Relaxed structures: amorphous Bi57Nb25Ga18 oxide

A learned potential made each cell by melting and quenching, and DFT then relaxed it at 0 K.

A cell of the glass, with its volume free (Bi21Ga6Nb9O63), relaxed in r2SCAN+rVV10:
99
Lattice="11.445 0 0 0 11.445 0 0 0 11.445" pbc="T T T"
O 1.818 2.465 0.242
O 7.286 4.516 0.151
Nb 3.798 1.79 0.258
Bi 6.727 11.183 0.331
Nb 9.18 8.905 0.567
Bi 0.602 10.896 0.715
O 2.977 11.416 0.735
O 4.058 3.667 0.853
O 8.735 7.165 1.087
O 2.895 6.73 1.221
O 10.823 9.047 1.475
O 5.248 9.99 1.515
O 9.442 4.392 1.619
O 0.85 4.612 1.789
O 5.925 5.768 1.926
O 8.015 9.809 1.917
O 4.617 1.301 2.033
Bi 10.677 6.119 1.976
Ga 1.21 2.839 2.103
Ga 7.665 4.935 2.066
O 11.347 1.575 2.182
Bi 6.321 8.139 2.272
O 2.454 9.42 2.255
Ga 3.799 10.849 2.374
Bi 9.286 1.702 2.638
Nb 2.693 7.607 2.827
Bi 4.575 3.266 3.093
O 7.173 3.614 3.339
O 2.505 2.739 3.388
O 4.45 7.965 3.409
O 0.893 7.741 3.64
O 9.635 11.32 3.667
O 8.441 5.794 3.762
Bi 11.403 9.84 3.826
O 9.654 8.691 3.992
Ga 8.223 10.115 4.08
O 6.709 11.324 4.141
O 3.878 10.721 4.199
O 7.092 8.466 4.311
O 2.777 6.265 4.385
O 9.432 2.694 4.55
Ga 8.555 7.361 4.732
O 4.783 1.951 4.93
Nb 8.156 4.027 5.002
Nb 5.197 0.176 5.188
Bi 4.629 6.757 5.582
Bi 1.081 6.722 5.747
O 4.493 4.596 5.868
O 0.283 9.798 6.027
O 8.598 10.275 6.026
O 9.657 4.757 6.092
Bi 2.956 2.928 6.151
O 7.096 3.044 6.203
O 7.262 5.631 6.295
O 9.309 7.389 6.398
O 1.514 4.694 6.525
O 2.814 7.665 6.59
O 6.252 0.019 6.831
O 3.67 11.431 6.795
Bi 8.329 0.794 6.884
Bi 10.03 9.326 7.373
Bi 11.204 3.844 7.469
Bi 5.87 4.326 7.603
Bi 1.903 10.57 7.62
Nb 8.765 5.905 7.694
O 1.434 1.559 7.787
O 4.273 2.756 7.837
O 4.924 6.69 7.943
O 10.146 0.051 8.136
O 0.565 8.195 8.178
O 10.575 5.716 8.395
Ga 3.29 7.439 8.392
Bi 4.98 0.774 8.644
O 8.233 4.276 8.598
O 3.445 9.255 8.835
O 7.929 7.043 8.902
O 7.874 0.617 9.086
Bi 6.423 8.585 9.149
O 1.291 3.872 9.363
O 10.656 2.42 9.472
Nb 1.278 1.997 9.604
O 2.24 6.818 9.77
Nb 9.637 0.766 9.944
O 3.048 1.152 9.883
Nb 0.393 7.794 9.976
O 0.344 0.386 10.221
O 10.089 8.406 10.261
O 5.27 10.506 10.29
Bi 9.208 4.069 10.679
O 5.38 1.807 10.783
O 5.38 7.635 10.755
O 1.231 9.25 10.795
O 7.606 9.405 10.809
Bi 3.687 9.198 11.076
O 8.817 2.044 11.183
Bi 1.939 5.073 11.311
O 0.085 6.281 11.317
Bi 5.377 5.365 11.363
O 9.725 10.96 11.393

A cell of the glass, with its volume free (Bi20Ga7Nb9O63), relaxed in r2SCAN+rVV10:
99
Lattice="11.4469 0 0 0 11.4469 0 0 0 11.4469" pbc="T T T"
Ga 7.182 9.946 0.029
Bi 10.498 7.216 0.198
O 7.798 8.203 0.216
O 1.884 8.188 0.411
O 4.75 8.415 0.364
Bi 2.039 1.306 0.499
O 0.427 5.719 0.733
Nb 3.518 7.081 0.936
Bi 9.961 0.621 1.026
O 7.633 1.863 1.016
O 9.92 3.312 1.11
Ga 1.166 9.757 1.063
O 10.639 9.972 1.291
O 2.619 4.954 1.363
O 6.374 10.749 1.473
O 4.977 6.011 1.606
O 7.517 5.018 1.655
O 2.651 10.885 1.702
O 0.483 1.177 1.992
Bi 4.359 3.684 1.98
O 9.637 7.23 2.147
Bi 7.537 7.283 2.141
Bi 0.7 4.336 2.323
O 2.722 2.315 2.413
Nb 8.527 3.665 2.372
Ga 7.068 0.831 2.579
Bi 4.665 10.127 2.659
O 3.123 7.467 2.787
O 0.844 8.896 2.798
O 8.857 0.142 2.889
Bi 10.132 9.639 3.419
O 5.356 0.526 3.508
O 7.533 2.494 3.496
O 7.77 9.163 3.543
O 9.643 4.497 3.6
Bi 1.762 0.573 3.745
O 0.698 5.847 3.893
O 4.074 4.392 3.983
Bi 4.802 6.342 4.075
Nb 1.549 7.841 4.181
O 11.138 0.041 4.413
O 5.307 9.057 4.76
O 2.475 9.433 4.809
Ga 10.892 4.958 5.074
O 11.111 3.012 5.22
O 3.015 6.848 5.212
Bi 9.707 1.352 5.277
O 0.081 8.095 5.282
Nb 7.191 9.207 5.339
O 2.523 1.788 5.564
O 7.36 7.257 5.632
Bi 4.614 1.426 5.889
O 7.129 10.974 6.132
O 9.059 9.223 6.166
O 9.877 5.934 6.285
O 5.227 5.912 6.463
Ga 10.142 7.789 6.468
Bi 3.794 8.91 6.451
O 0.769 5.025 6.633
Bi 2.939 5.283 6.852
O 4.007 11.094 6.906
O 10.782 1.049 7.126
Bi 0.931 2.581 7.114
O 6.364 8.801 7.309
Nb 6.582 6.8 7.367
O 2.569 7.127 7.73
O 4.164 2.116 7.936
Ga 10.993 5.665 7.965
O 1.431 10.141 8.12
O 10.834 7.552 8.176
Bi 7.7 10.439 8.207
O 7.951 5.937 8.308
O 7.329 1.058 8.646
O 10.528 3.946 8.609
Bi 3.125 11.296 8.923
O 1.316 1.266 8.976
O 2.715 4.164 8.955
Bi 11.229 11.285 8.998
O 5.652 4.435 9.11
O 5.74 7.104 9.132
O 3.532 9.143 9.175
Bi 1.517 8.077 9.274
Nb 4.467 3.15 9.464
O 0.726 5.752 9.577
O 6.199 10.001 9.877
Ga 5.051 8.555 9.958
O 9.783 1.813 10.202
O 8.06 3.513 10.231
Bi 7.223 5.581 10.318
Nb 7.536 1.675 10.418
Nb 10.203 3.636 10.44
O 5.631 1.962 10.504
O 3.174 6.313 10.629
Nb 1.959 4.802 10.685
O 9.471 5.508 10.772
O 8.327 11.266 10.858
O 0.641 3.319 11.036
O 1 10.892 10.959
O 3.44 3.365 11.111

A cell of the glass, with its volume free (Bi21Ga6Nb9O63), relaxed in r2SCAN+rVV10:
99
Lattice="11.7679 0 0 0 11.7679 0 0 0 11.7679" pbc="T T T"
Bi 5.244 6.172 0.019
O 0.735 0.964 0.104
O 4.637 0.965 0.129
Nb 2.555 1.229 0.148
Bi 2.794 8.199 0.214
O 2.704 3.033 0.316
Bi 8.653 4.356 0.349
O 8.018 2.198 0.371
O 3.045 5.958 0.53
O 5.512 10.337 0.749
Bi 9.531 8.334 0.848
O 7.142 7.297 1.14
O 10.622 6.143 1.346
O 4.581 7.909 1.348
O 5.017 4.533 1.451
O 8.059 9.83 1.543
Ga 2.965 4.384 1.614
O 10.06 3.303 1.701
Nb 6.444 8.931 1.697
O 1.048 4.662 1.801
O 10.223 0.363 1.973
O 2.73 0.675 1.972
O 1.767 8.455 2.085
Bi 4.847 0.3 2.177
Bi 8.758 1.769 2.507
O 7.54 4.233 2.691
O 10.513 8.726 2.744
O 5.812 2.097 2.838
Bi 11.073 4.75 2.961
Nb 5.804 3.971 3.147
O 3.493 3.788 3.332
Nb 0.444 8.416 3.375
O 5.981 9.169 3.508
O 5.366 5.746 4.211
O 9.999 2.518 4.341
O 0.417 6.843 4.316
Bi 4.435 8.063 4.39
O 0.723 9.781 4.614
Bi 1.778 0.165 4.744
O 1.274 2.34 4.719
O 6.017 3.611 5.147
Bi 2.546 4.046 5.235
O 3.676 9.82 5.433
Bi 10.076 10.435 5.412
O 8.559 8.807 5.533
O 11.569 0.459 5.569
Nb 11.211 2.392 5.704
O 0.029 4.25 5.696
O 7.828 6.147 5.781
Nb 6.021 5.398 6.038
O 5.698 7.563 6.022
Bi 7.628 2.328 6.294
Bi 10.778 6.037 6.367
O 3.352 2.517 6.546
Nb 7.729 7.797 6.777
O 2.371 0.122 6.854
O 8.782 11.323 6.943
O 9.733 2.568 6.996
O 4.375 5.127 7.03
O 11.104 9.432 6.979
Ga 3.884 10.769 6.978
Bi 1.33 8.665 7.094
O 7.178 4.136 7.262
O 5.526 11.464 7.281
O 0.705 6.696 7.356
O 0.56 2.299 7.609
O 9.215 7.422 7.926
O 6.92 9.213 7.937
Nb 2.311 1.947 8.018
Nb 7.251 11.147 8.024
O 7.168 1.445 8.145
O 6.465 6.41 8.059
O 10.348 4.989 8.306
Bi 4.717 7.764 8.474
O 3.321 10.023 8.591
Ga 4.119 4.616 8.833
O 2.713 3.488 8.994
Ga 7.186 4.86 9.005
Bi 10.373 3 9.102
O 1.007 8.982 9.228
Ga 9.657 6.358 9.421
Bi 10.704 9.53 9.386
O 0.04 11.379 9.54
Ga 1.821 10.781 9.635
O 2.645 0.848 9.652
O 5.659 4.006 9.746
O 3.875 6.223 9.683
O 8.296 3.358 9.777
O 7.479 11.302 9.853
O 8.08 5.94 10.229
Bi 6.704 1.949 10.326
O 10.761 7.312 10.524
O 5 8.515 10.472
Bi 4.849 10.712 10.49
O 10.58 4.331 10.941
O 2.787 10.599 11.303
Bi 0.321 5.668 11.581
Bi 10.507 0.295 11.665
O 10.742 9.925 11.66

A cell of the glass, with its volume free (Bi20Ga7Nb9O63), relaxed in r2SCAN+rVV10:
99
Lattice="11.5228 0 0 0 11.5228 0 0 0 11.5228" pbc="T T T"
O 11.219 2.251 0.334
O 4.378 5.162 0.315
O 1 9.293 0.542
O 5.952 2.972 0.593
Bi 0.093 0.15 0.824
Bi 7.141 1.001 0.887
O 8.435 2.908 1.048
Bi 5.862 7.259 1.04
O 2.574 6.807 1.155
O 7.395 5.734 1.307
Bi 9.347 6.796 1.415
O 10.595 5.026 1.604
O 3.129 0.634 1.778
O 7.424 8.518 1.844
Ga 7.13 4.001 1.923
Ga 1.704 8.283 1.892
O 9.775 0.361 1.984
Bi 10.261 3.011 2.148
Bi 4.09 2.643 2.24
O 5.86 1.322 2.554
O 0.249 7.331 2.584
Bi 1.227 5.417 2.82
O 2.942 9.18 2.883
O 5.66 4.139 3.103
O 0.616 11.506 3.152
O 5.503 7.216 3.322
O 8.339 3.817 3.533
O 9.098 6.722 3.551
O 10.037 9.167 3.614
O 7.695 10.788 3.6
Bi 2.629 11.29 3.669
O 2.769 6.583 3.875
Bi 7.202 8.705 3.954
Bi 10.049 11.258 3.984
Ga 4.045 8.144 4.052
O 3.644 1.898 4.246
Nb 10.586 7.528 4.426
O 5.215 9.698 4.429
Bi 6.268 0.523 4.549
O 11.503 5.73 4.622
Bi 6.196 5.276 4.808
O 8.257 1.335 4.974
O 0.841 8.439 5.068
O 10.694 2.888 5.172
Nb 8.854 3.165 5.26
O 1.981 4.129 5.285
Ga 2.855 5.927 5.586
O 6.67 3.419 5.885
O 4.375 4.854 5.879
O 4.099 7.482 5.928
Bi 3.508 2.864 6.23
O 10.02 7.699 6.198
O 8.927 4.761 6.278
Bi 0.185 4.468 6.488
O 2.091 0.561 6.903
O 1.626 6.483 6.899
Nb 0.983 8.408 6.899
O 0.077 10.183 7.004
Bi 4.199 10.814 6.966
O 6.318 0.269 7.199
Bi 8.563 0.158 7.338
O 8.7 2.368 7.375
O 2.655 9.065 7.427
O 1.952 3.374 7.804
Bi 7.465 4.043 7.834
O 5.961 6.635 7.882
Nb 4.401 7.653 7.867
Ga 9.523 7.808 8.014
Nb 0.816 0.019 8.125
O 5.209 9.256 8.136
O 10.741 0.986 8.193
O 11.343 7.963 8.45
O 8.692 9.406 8.469
O 8.703 6.352 8.703
O 4.169 0.32 8.804
Ga 6.005 0.777 9.088
O 5.89 2.651 9.137
O 7.861 0.427 9.365
O 11.5 3.464 9.418
Ga 7.07 6.691 9.42
O 3.526 4.48 9.509
O 1.162 10.143 9.473
O 3.683 7.116 9.552
O 1.519 1.214 9.7
Nb 1.792 3.148 9.673
Bi 9.933 2.05 10.014
O 6.396 5.081 10.09
Nb 0.345 8.648 10.36
Nb 5.083 3.815 10.486
O 1.188 7.039 10.493
Bi 8.385 9.877 10.522
O 7.002 7.955 10.699
O 10.17 11.425 10.707
O 10.079 8.496 10.845
Bi 3.415 0.231 10.914
O 3.499 2.376 10.897
Nb 2.808 5.944 10.947
O 5.622 0.292 10.962
O 1.684 4.481 11.185

A cell of the glass, with its volume free (Bi21Ga6Nb9O63), relaxed in r2SCAN+rVV10:
99
Lattice="11.6052 0 0 0 11.6052 0 0 0 11.6052" pbc="T T T"
O 4.411 6.025 0.16
Nb 6.833 8.858 0.215
O 0.17 4.935 0.665
Bi 9.105 6.147 0.718
Bi 0.043 0.733 0.819
O 8.03 4.326 1.011
O 10.934 9.205 1.018
O 5.142 8.72 1.128
O 2.583 8.488 1.184
Bi 3.211 10.805 1.204
Bi 0.751 7.448 1.292
Ga 8.611 11.29 1.417
O 1.299 2.471 1.465
O 7.258 7.059 1.49
O 7.643 1.203 1.647
Nb 3.99 7.136 1.555
O 7.706 9.734 1.737
O 10.319 2.619 1.768
Ga 8.511 2.801 1.907
Nb 11.592 3.946 2.218
O 2.455 6.104 2.222
O 1.545 0.113 2.465
O 3.956 0.788 2.713
Ga 10.482 9.323 2.801
O 3.668 3.251 2.908
Bi 6.493 4.95 2.944
O 9.866 11.071 2.856
O 10.45 5.202 3.048
Nb 2.326 1.825 3.116
O 4.893 6.704 3.145
O 9.329 7.981 3.232
O 0.497 8.671 3.442
Bi 7.231 8.353 3.46
Bi 5.935 1.286 3.629
O 7.938 3.249 3.627
O 1.197 3.664 3.706
O 6.092 10.826 3.925
Bi 3.144 4.942 4.061
O 7.677 6.143 4.327
O 10.445 1.957 4.671
O 5.247 4.394 4.706
O 1.971 1.427 4.921
Bi 9.815 6.273 4.86
Bi 10.093 11.525 5.066
O 8.125 0.677 5.209
Ga 8.812 2.752 5.233
Ga 0.885 8.645 5.253
O 8.221 9.307 5.49
O 1.422 6.95 5.813
O 5.596 1.307 5.934
O 9.863 4.303 5.867
O 10.814 8.629 6.044
O 1.909 9.85 6.133
Bi 6.609 10.786 6.054
Bi 0.276 2.798 6.397
O 7.458 3.383 6.412
O 2.284 4.188 6.508
Bi 6.128 5.338 6.46
Bi 2.704 0.125 6.631
O 4.169 6.458 6.956
Nb 2.392 5.925 7.055
Nb 9.293 8.931 7.132
O 9.787 2.118 7.336
O 9.602 10.806 7.343
O 8.932 6.889 7.359
O 0.998 0.976 7.59
Nb 6.274 2.24 7.567
O 5.209 3.792 7.769
O 7.116 0.346 7.928
Bi 9.209 4.194 8.065
O 7.589 8.925 8.219
O 11.457 4.065 8.334
O 6.762 5.986 8.632
O 4.867 1.325 8.741
O 2.063 6.247 8.848
Bi 9.041 0.757 8.851
Bi 1.721 8.816 8.941
O 2.642 10.905 8.861
O 7.611 2.607 8.956
O 10.044 8.559 8.988
Nb 8.044 7.261 9.189
Bi 5.007 10.696 9.366
Ga 1.285 0.557 9.533
Bi 4.636 6.541 9.606
O 2.422 2.245 9.688
O 3.749 8.559 9.686
O 11.517 10.682 9.681
O 9.053 5.895 10.146
Bi 0.877 3.758 10.174
O 11.534 1.821 10.369
O 6.342 7.655 10.35
Bi 4.332 2.271 10.513
O 0.557 8.263 10.724
Nb 10.494 9.446 10.656
O 6.615 10.396 10.86
O 8.662 8.35 11.036
O 4.423 0.25 11.139
O 9.492 10.998 11.404
O 1.749 11.576 11.38
